Relaxed structures: AuSbS2

In AuSbS2, one Sb atom in 8 was replaced by Cd or Hf. All runs used one cell of 32 atoms, in which the atoms and the lattice relaxed.

AuSbS2 (P-1), relaxed in PBEsol:
{"group": "P-1", "cell": {"a": 4.292, "b": 8.849, "c": 11.072, "alpha": 84.08, "beta": 89.96, "gamma": 75.97}, "sites": [["Au", "1a", 0, 0, 0], ["Au", "1b", 0, 0, 0.5], ["Au", "2i", 0.2847, 0, 0.75], ["S", "2i", 0.0043, 0.6155, 0.8426], ["S", "2i", 0.2354, 0.1753, 0.8906], ["S", "2i", 0.3801, 0.6151, 0.3425], ["S", "2i", 0.4109, 0.8248, 0.6092], ["Sb", "2i", 0.1208, 0.6041, 0.6242], ["Sb", "2i", 0.2753, 0.6039, 0.1241]]}

Cd substituting for Sb in AuSbS2 (P-1), 1 in 8, relaxed in PBEsol:
32
Lattice="-0.0895 -8.1444 0.0288 9.0886 -1.938 0.5962 0.5556 4.0384 10.9128" pbc="T T T"
Au -0.011 -4.077 0.031
Au 0.04 -0.015 0.095
S 3.769 -7.137 1.494
Sb 5.571 -5.458 1.673
S 7.503 -7.182 1.839
Sb 5.692 -1.369 1.816
S 7.6 -3.16 1.921
S 3.73 -3.022 1.908
Au 0.12 -4.974 2.748
Au 0.185 -0.941 2.854
Cd 3.602 -7.351 4.036
S 5.332 -5.331 4.166
S 1.854 -5.118 4.237
S 5.601 -1.02 4.223
S 1.922 -0.968 4.344
Sb 3.703 -3.283 4.357
Au 9.282 -6.08 6.091
Au 9.324 -1.963 6.158
Sb 5.79 -2.666 7.101
Sb 5.752 -6.728 7.188
S 7.685 -5.011 7.344
S 3.943 -0.915 7.344
S 3.918 -4.965 7.366
S 7.691 -0.919 7.375
Au 9.41 -5.157 8.847
Au 9.435 -1.099 8.853
S 5.847 -2.954 9.556
S 5.894 1.081 9.61
S 2.099 1.131 9.706
S 2.007 -2.923 9.764
Sb 4.019 -0.624 9.798
Sb 3.963 -4.615 9.863

Hf substituting for Sb in AuSbS2 (P-1), 1 in 8, relaxed in PBEsol:
32
Lattice="-0.4063 -8.1568 -0.7266 8.437 -1.5905 0.2836 0.5057 5.0426 11.481" pbc="T T T"
Au 8.228 -5.603 -0.049
S 6.824 -7.091 1.026
Sb 4.849 -5.38 1.119
S 2.903 -6.96 1.206
S 6.904 -3.019 1.331
S 3.214 -2.925 1.624
Sb 5.101 -1.22 1.563
Au -0.116 -5.183 2.449
Au 0.045 -1.185 2.676
S 4.836 -5.455 3.721
S 1.485 -5.111 4.097
Sb 3.352 -3.318 4.084
S 5.12 -0.922 4.058
S 1.679 -1.01 4.255
Hf 3.346 0.865 4.391
Au -0.025 -3.895 5.373
Au 0.313 0.254 5.617
S 7.061 -3.778 6.405
Sb 5.032 -5.381 6.708
S 7.329 0.24 6.842
Sb 5.306 -1.344 7.032
S 3.644 0.523 6.962
S 3.269 -3.614 7.145
Au 8.518 -3.531 8.152
Au 0.296 2.124 8.339
S 5.287 -1.672 9.513
Sb 3.36 -3.33 9.638
S 1.467 -1.622 9.656
S 5.553 2.208 9.884
Sb 3.589 0.738 10.06
S 1.719 2.512 10.089
Au 8.457 -4.679 10.995
